Relaxed structures from a DFT study of the aqueous cleavage of the Ge-H bond of GeH(GeH3)2-H (a cluster model of germanium) by water (helped by H3PO4); 3 further explicit waters

They can include metastable forms and fragments. Learned potentials proposed many of the starting structures.

The reactants' complex (3 Ge, 19 H, 8 O and 1 P atoms, singlet), relaxed in B3LYP-D4 in a continuum of water:
31
pbc="F F F"
Ge 1.602 2.667 -0.883
Ge -0.368 1.777 -2.01
Ge -2.386 2.071 -0.678
H -0.191 0.286 -2.356
O 2.599 -0.775 -2.773
O 1.392 -0.465 0.535
P 1.091 -1.977 0.223
O -0.249 -2.046 -0.602
O 1.078 -2.846 1.433
O 2.204 -2.399 -0.789
O -0.065 0.562 2.408
O -0.905 -1.96 3.105
O -2.397 -1.692 0.817
H 1.465 2.582 0.648
H 2.887 1.918 -1.299
H 1.783 4.154 -1.261
H -0.558 2.532 -3.347
H -3.628 1.503 -1.399
H -2.636 3.566 -0.388
H -2.273 1.349 0.683
H 2.916 0.068 -2.406
H -2.027 -1.791 1.726
H 0.817 -0.035 1.261
H -1.044 -2.417 3.947
H 1.732 -0.557 -3.153
H -1.103 -1.891 -0.069
H -0.448 -0.255 2.808
H -0.815 1.016 1.99
H -0.157 -2.414 2.645
H -2.673 -0.763 0.758
H 2.359 -1.769 -1.574

The products' complex (3 Ge, 19 H, 8 O and 1 P atoms, singlet), relaxed in B3LYP-D4 in a continuum of water:
31
pbc="F F F"
Ge 0.941 1.939 2.215
Ge -0.33 -0.128 2.494
Ge 0.874 -2.229 2.143
H -4.554 -0.522 -0.893
O 2.873 -0.331 -0.837
O -1.452 1.456 -2.258
P -0.326 0.382 -2.078
O 0.134 -0.146 -3.389
O -0.878 -0.798 -1.193
O 0.776 1.121 -1.235
O -2.421 2.253 -0.003
O 2.46 -1.607 -3.208
O -1.661 -0.077 1.175
H 1.319 2.458 3.617
H 2.229 1.676 1.418
H 0.093 3.004 1.497
H -1.145 -0.14 3.807
H 1.025 -2.991 3.473
H 2.283 -1.957 1.58
H 0.094 -3.101 1.141
H 2.744 -0.931 -0.084
H 2.817 -0.903 -1.646
H -1.848 1.824 -1.387
H -3.803 -0.403 -0.891
H -1.187 -0.539 -0.261
H -1.886 2.976 0.362
H 1.605 0.562 -1.026
H 2.236 -2.548 -3.152
H 1.598 -1.145 -3.35
H -2.181 1.459 0.54
H -2.431 -0.613 1.427
